Relaxed structures: C2/c Pd5B2(100) on I4/mmm TiGa3(101)

2 cells of Pd5B2(100) on 3 of TiGa3(101), with [011] along [1-3-1]; the film is strained by +2.7% and −4.5% in the plane and +1.8% along its normal. The learned potential PET-MAD placed the film on the substrate, for up to three pairs of terminations. DFT then relaxed up to 6 Å on each side of the interface, with the rest of the substrate held and the rest of the film rigid, and the same atoms of each slab alone.

The interface (16 B, 36 Ga, 40 Pd and 12 Ti atoms), relaxed in r2SCAN+rVV10:
104
Lattice="5.6261 4.7411 0 -5.6261 4.7411 0 0 0 40.32" pbc="T T F"
Ga -1.874 3.679 7.425
Ga 1.876 3.679 7.425
Ga 0.001 8.42 7.425
Ga -0.002 2.075 8.067
Ga -1.877 6.816 8.067
Ga 1.873 6.816 8.067
Ti -3.752 4.996 8.958
Ti -0.001 4.996 8.958
Ti 3.749 4.996 8.958
Ga -1.876 2.988 9.933
Ga 1.875 2.988 9.933
Ga 0 7.729 9.933
Ga 0.002 0.995 10.712
Ga -1.873 5.736 10.712
Ga 1.878 5.736 10.712
Ga -3.752 3.771 11.58
Ga -0.001 3.771 11.58
Ga 3.75 3.771 11.58
Ti -1.875 1.774 12.435
Ti 1.875 1.774 12.435
Ti 0 6.515 12.435
Ga -1.875 4.515 13.296
Ga 1.875 4.515 13.296
Ga 0 9.256 13.296
Ga 0 2.516 14.157
Ga -1.875 7.257 14.157
Ga 1.875 7.257 14.157
Ga -3.763 5.283 15.022
Ga 0.01 5.282 15.04
Ga 3.755 5.277 15.02
Ti -1.868 3.27 15.892
Ti 1.869 3.267 15.876
Ti 0.001 8.011 15.857
Ga -1.908 6.055 16.711
Ga -0.014 1.205 16.794
Ga 1.946 5.978 16.794
Ga -3.77 3.932 17.588
Ga 0.002 3.937 17.615
Ga 3.775 3.927 17.62
Ga 0.042 6.702 18.428
Ga -1.782 1.962 18.602
Ga 1.715 1.998 18.617
Ti -1.931 4.894 19.09
Ti 1.875 4.727 19.253
Ti 0.093 9.275 19.433
Ga -1.985 7.61 20.213
Ga -3.212 3.062 20.467
Ga -0.225 3.696 20.554
Pd 3.684 5.498 21.033
Pd 0.422 6.404 20.97
Pd 0.87 1.608 21.175
Pd -2.185 5.394 21.513
Pd 1.436 4.159 22.435
Pd -1.452 2.996 22.607
Pd -4.282 3.946 22.579
B 2.12 6.602 22.57
Pd -1.416 7.879 22.605
B 5.123 5.081 22.656
B 2.298 2.228 22.871
B -0.6 4.909 22.959
Pd 0.616 1.568 23.95
Pd 3.417 5.571 23.93
Pd 0.569 6.326 23.945
Pd -2.244 5.606 24.158
Pd -3.084 3.187 25.033
Pd 2.505 3.265 25.012
Pd -0.278 3.942 25.015
Pd -0.27 8.69 25.033
B 0.88 7.395 26.246
B 0.883 2.654 26.262
B -1.939 4.501 26.264
B 3.699 4.506 26.253
Pd -1.052 1.642 26.463
Pd -3.881 5.52 26.507
Pd 1.761 5.521 26.468
Pd -1.034 6.388 26.527
Pd -3.072 3.23 27.732
Pd 2.554 3.23 27.732
Pd -0.255 3.932 27.735
Pd -0.254 8.673 27.735
Pd 0.574 1.659 29.034
Pd -2.241 5.498 29.031
Pd 3.385 5.498 29.031
Pd 0.574 6.4 29.034
B -1.371 2.659 29.138
B -4.188 4.495 29.145
B 1.438 4.495 29.145
B -1.371 7.401 29.138
Pd -2.988 3.154 30.422
Pd 2.638 3.154 30.422
Pd -0.179 4.003 30.425
Pd -0.179 8.744 30.425
Pd -0.974 1.657 31.639
Pd -3.788 5.5 31.637
Pd 1.838 5.5 31.637
Pd -0.974 6.397 31.639
B 0.076 0.069 32.448
B -2.738 2.349 32.445
B 0.076 4.81 32.448
B -2.738 7.09 32.445
Pd 0.997 3.049 32.944
Pd -1.817 4.109 32.946
Pd 3.809 4.109 32.946
Pd 0.997 7.79 32.944

The strained slab of C2/c Pd5B2(100) alone (16 B and 40 Pd atoms), relaxed in r2SCAN+rVV10:
56
Lattice="5.6261 4.7411 0 -5.6261 4.7411 0 0 0 25.6" pbc="T T F"
Pd 0.519 1.557 7.005
Pd -2.293 5.623 7.005
Pd 3.333 5.623 7.004
Pd 0.519 6.298 7.005
Pd -1.426 3.205 8.211
Pd -4.239 3.976 8.211
Pd 1.387 3.976 8.211
Pd -1.426 7.946 8.211
B 2.221 2.068 8.309
B -0.592 5.113 8.309
B 5.034 5.113 8.309
B 2.221 6.809 8.309
Pd 0.666 1.518 9.695
Pd -2.147 5.664 9.695
Pd 3.479 5.664 9.694
Pd 0.666 6.259 9.695
Pd -3.067 3.265 10.65
Pd 2.559 3.265 10.65
Pd -0.255 3.916 10.652
Pd -0.255 8.657 10.652
B 0.924 2.669 11.875
B -1.889 4.511 11.877
B 3.737 4.511 11.877
B 0.924 7.41 11.874
Pd -3.794 5.546 12.149
Pd 1.832 5.546 12.149
Pd -0.981 1.634 12.151
Pd -0.981 6.375 12.151
Pd -2.994 3.238 13.369
Pd 2.632 3.238 13.369
Pd -0.176 3.94 13.372
Pd -0.176 8.681 13.372
Pd 0.653 1.668 14.67
Pd -2.162 5.507 14.668
Pd 3.464 5.507 14.668
Pd 0.653 6.409 14.67
B -1.293 2.668 14.774
B -4.109 4.504 14.782
B 1.517 4.504 14.782
B -1.293 7.409 14.774
Pd -2.909 3.162 16.059
Pd 2.717 3.162 16.059
Pd -0.101 4.011 16.062
Pd -0.101 8.752 16.062
Pd -0.896 1.665 17.276
Pd -3.71 5.509 17.274
Pd 1.916 5.509 17.274
Pd -0.895 6.406 17.276
B -2.659 2.357 18.081
B -5.471 4.818 18.085
B 0.155 4.818 18.085
B -2.659 7.098 18.081
Pd 1.076 3.057 18.581
Pd -1.738 4.117 18.582
Pd 3.888 4.117 18.582
Pd 1.076 7.798 18.581

The interface (16 B, 36 Ga, 40 Pd and 12 Ti atoms), relaxed in r2SCAN+rVV10:
104
Lattice="5.6261 4.7411 0 -5.6261 4.7411 0 0 0 40.32" pbc="T T F"
Ga -1.874 3.679 7.34
Ga 1.876 3.679 7.34
Ga 0.001 8.42 7.34
Ga -0.002 2.075 7.982
Ga -1.877 6.816 7.982
Ga 1.873 6.816 7.982
Ti -3.752 4.996 8.873
Ti -0.001 4.996 8.873
Ti 3.749 4.996 8.873
Ga -1.876 2.988 9.849
Ga 1.875 2.988 9.849
Ga 0 7.729 9.849
Ga 0.002 0.995 10.627
Ga -1.873 5.736 10.627
Ga 1.878 5.736 10.627
Ga -3.752 3.771 11.496
Ga -0.001 3.771 11.496
Ga 3.75 3.771 11.496
Ti -1.875 1.774 12.351
Ti 1.875 1.774 12.351
Ti 0 6.515 12.351
Ga -1.875 4.515 13.212
Ga 1.875 4.515 13.212
Ga 0 9.256 13.212
Ga 0 2.516 14.073
Ga -1.875 7.257 14.073
Ga 1.875 7.257 14.073
Ga -3.751 5.278 14.934
Ga 3.769 5.285 14.938
Ga -0.009 5.279 14.959
Ti -1.866 3.264 15.789
Ti 1.879 3.272 15.816
Ti 0.011 8.012 15.771
Ga 1.918 6.057 16.624
Ga 0.032 1.2 16.714
Ga -1.944 5.973 16.714
Ga -3.757 3.915 17.537
Ga 0.003 3.908 17.524
Ga 3.792 3.924 17.498
Ga -0.045 6.688 18.346
Ga 1.803 1.956 18.548
Ga -1.702 1.986 18.555
Ti 1.935 4.876 18.965
Ti -1.843 4.698 19.17
Ti -0.058 9.278 19.327
Ga 1.973 7.625 20.142
Ga 3.268 3.136 20.393
Ga 0.294 3.715 20.517
Pd -0.4 6.418 20.898
Pd -3.566 5.556 20.982
Pd -0.807 1.617 21.096
Pd 2.221 5.41 21.391
Pd -1.393 4.132 22.37
B -5.124 5.085 22.428
B -2.094 6.618 22.422
Pd 1.507 3.036 22.624
Pd 4.309 3.953 22.567
Pd 1.441 7.916 22.565
B -2.261 2.241 22.726
B 0.615 4.904 22.856
Pd -0.544 1.56 23.85
Pd -3.357 5.56 23.859
Pd -0.54 6.322 23.853
Pd 2.312 5.619 24.012
Pd 3.097 3.13 25.139
Pd -2.506 3.212 25.083
Pd 0.267 4.001 25.059
Pd 0.277 8.761 25.132
B 1.168 2.138 25.385
B -1.637 5.064 25.423
B 3.997 4.973 25.455
B 1.219 6.966 25.5
Pd -0.455 1.557 26.62
Pd -3.268 5.63 26.62
Pd 2.358 5.63 26.62
Pd -0.455 6.298 26.62
Pd 1.453 3.26 27.632
Pd -1.359 3.928 27.632
Pd 4.267 3.929 27.632
Pd 1.453 8.002 27.632
B -0.153 2.686 28.871
B -2.967 4.505 28.868
B 2.66 4.505 28.868
B -0.153 7.427 28.871
Pd 0.732 0.811 29.113
Pd 0.732 5.552 29.113
Pd -2.081 6.379 29.117
Pd 3.545 6.379 29.117
Pd 1.563 3.26 30.342
Pd -1.25 3.933 30.343
Pd 4.376 3.933 30.343
Pd 1.563 8.001 30.342
Pd -0.42 1.632 31.695
Pd -3.237 5.561 31.697
Pd 2.39 5.561 31.697
Pd -0.42 6.374 31.695
B -2.367 2.723 31.808
B -5.181 4.469 31.81
B 0.445 4.469 31.81
B -2.367 7.464 31.808
Pd 1.576 3.203 33.025
Pd -1.238 3.989 33.025
Pd 4.388 3.989 33.025
Pd 1.576 7.944 33.025

The strained slab of C2/c Pd5B2(100) alone (16 B and 40 Pd atoms), relaxed in r2SCAN+rVV10:
56
Lattice="5.6261 4.7411 0 -5.6261 4.7411 0 0 0 25.6" pbc="T T F"
Pd -0.487 1.613 6.923
Pd -3.301 5.577 6.923
Pd 2.326 5.577 6.923
Pd -0.487 6.354 6.923
B -2.173 2.111 8.145
B -4.986 5.078 8.145
B 0.64 5.078 8.145
B -2.173 6.852 8.145
Pd 1.517 3.187 8.274
Pd -1.296 4.003 8.273
Pd 4.33 4.003 8.274
Pd 1.517 7.928 8.274
Pd -0.495 1.562 9.591
Pd -3.308 5.628 9.591
Pd 2.318 5.628 9.591
Pd -0.495 6.303 9.591
Pd -2.491 3.191 10.806
Pd 3.135 3.191 10.806
Pd 0.322 3.999 10.806
Pd 0.322 8.74 10.806
B 1.214 2.124 11.047
B -1.6 5.066 11.046
B 4.027 5.066 11.046
B 1.214 6.865 11.047
Pd -0.397 1.558 12.294
Pd -3.21 5.631 12.294
Pd 2.416 5.631 12.294
Pd -0.397 6.299 12.294
Pd 1.511 3.262 13.306
Pd -1.301 3.93 13.306
Pd 4.325 3.93 13.306
Pd 1.511 8.003 13.306
B -0.095 2.687 14.545
B -2.908 4.506 14.542
B 2.718 4.506 14.542
B -0.095 7.428 14.545
Pd 0.79 0.812 14.787
Pd 0.79 5.553 14.787
Pd -2.022 6.38 14.79
Pd 3.604 6.38 14.79
Pd 1.621 3.261 16.016
Pd -1.192 3.934 16.017
Pd 4.435 3.934 16.017
Pd 1.621 8.002 16.016
Pd -0.362 1.634 17.369
Pd -3.178 5.563 17.371
Pd 2.448 5.563 17.371
Pd -0.362 6.375 17.369
B -2.308 2.724 17.482
B -5.123 4.47 17.483
B 0.503 4.47 17.483
B -2.308 7.465 17.482
Pd 1.634 3.204 18.698
Pd -1.179 3.99 18.699
Pd 4.447 3.99 18.699
Pd 1.634 7.945 18.698

The interface (16 B, 36 Ga, 40 Pd and 12 Ti atoms), relaxed in r2SCAN+rVV10:
104
Lattice="5.6261 4.7411 0 -5.6261 4.7411 0 0 0 40.32" pbc="T T F"
Ga -0.001 0.66 7.37
Ga -1.877 5.401 7.37
Ga 1.874 5.401 7.37
Ti -3.751 3.54 8.203
Ti 0 3.54 8.203
Ti 3.751 3.54 8.203
Ga -1.876 1.606 8.906
Ga 1.875 1.606 8.906
Ga -0.001 6.347 8.906
Ga -1.871 4.318 9.899
Ga 1.88 4.318 9.899
Ga 0.004 9.059 9.899
Ga 0.003 2.28 10.714
Ga -1.873 7.021 10.714
Ga 1.878 7.021 10.714
Ti -3.751 5.028 11.62
Ti 0 5.028 11.62
Ti 3.751 5.028 11.62
Ga -1.875 3.032 12.456
Ga 1.875 3.032 12.456
Ga 0 7.773 12.456
Ga 0 1.032 13.317
Ga -1.875 5.773 13.317
Ga 1.875 5.773 13.317
Ga -3.751 3.773 14.178
Ga 0 3.773 14.178
Ga 3.751 3.773 14.178
Ti 1.857 1.766 15.049
Ti -1.88 1.785 15.059
Ti 0.017 6.516 15.061
Ga -1.884 4.511 15.926
Ga 1.88 4.504 15.908
Ga -0.009 9.22 15.893
Ga -1.9 7.337 16.727
Ga 0.008 2.499 16.809
Ga 1.893 7.291 16.847
Ga -3.848 5.199 17.628
Ga 0.056 5.245 17.606
Ga 3.744 5.27 17.618
Ti -1.757 3.282 18.577
Ti 1.822 3.267 18.556
Ti -0.053 8.001 18.559
Ga -1.965 6.019 19.008
Ga 1.933 6.102 19.348
Ga -0.002 1.173 19.431
Ga 3.674 4.333 20.273
Ga -0.105 4.901 20.438
Ga -3.282 4.358 20.545
Pd -2.16 2.021 21.248
Pd 0.535 7.397 21.193
Pd 0.617 2.709 21.256
Pd -2.262 6.768 21.315
Pd -1.462 4.309 22.634
Pd 1.37 5.152 22.628
Pd 4.18 4.301 22.704
Pd -4.292 5.18 22.663
B -0.602 1.503 22.772
B -3.416 3.238 22.817
B 2.196 3.224 22.809
B -0.599 6.239 22.811
Pd -2.249 1.989 24.028
Pd 0.549 2.745 24.041
Pd 0.577 7.476 24.019
Pd -2.241 6.739 24.066
Pd -0.27 0.375 25.095
Pd -3.093 4.361 25.091
Pd 2.531 4.361 25.091
Pd -0.269 5.13 25.086
B 0.859 3.82 26.303
B -1.946 5.666 26.299
B 3.675 5.669 26.297
B 0.873 8.575 26.329
Pd 1.749 1.948 26.548
Pd -1.073 2.81 26.541
Pd 1.747 6.684 26.53
Pd -1.059 7.549 26.54
Pd -0.27 0.359 27.794
Pd -3.078 4.399 27.797
Pd 2.548 4.399 27.797
Pd -0.27 5.101 27.794
Pd -2.249 1.93 29.095
Pd 0.562 2.832 29.093
Pd -2.249 6.671 29.095
Pd 0.562 7.573 29.093
B -1.385 3.835 29.207
B 4.241 3.835 29.207
B -4.195 5.671 29.199
B 1.431 5.671 29.199
Pd -0.185 0.435 30.484
Pd -3.003 4.327 30.487
Pd 2.623 4.327 30.487
Pd -0.185 5.177 30.484
Pd 1.828 1.933 31.701
Pd -0.986 2.83 31.699
Pd 1.828 6.674 31.701
Pd -0.986 7.571 31.699
B 0.065 1.24 32.506
B -2.747 3.52 32.51
B 2.879 3.52 32.51
B 0.065 5.981 32.506
Pd -4.641 4.222 33.007
Pd 0.985 4.222 33.007
Pd -1.826 5.282 33.006
Pd 3.8 5.282 33.006
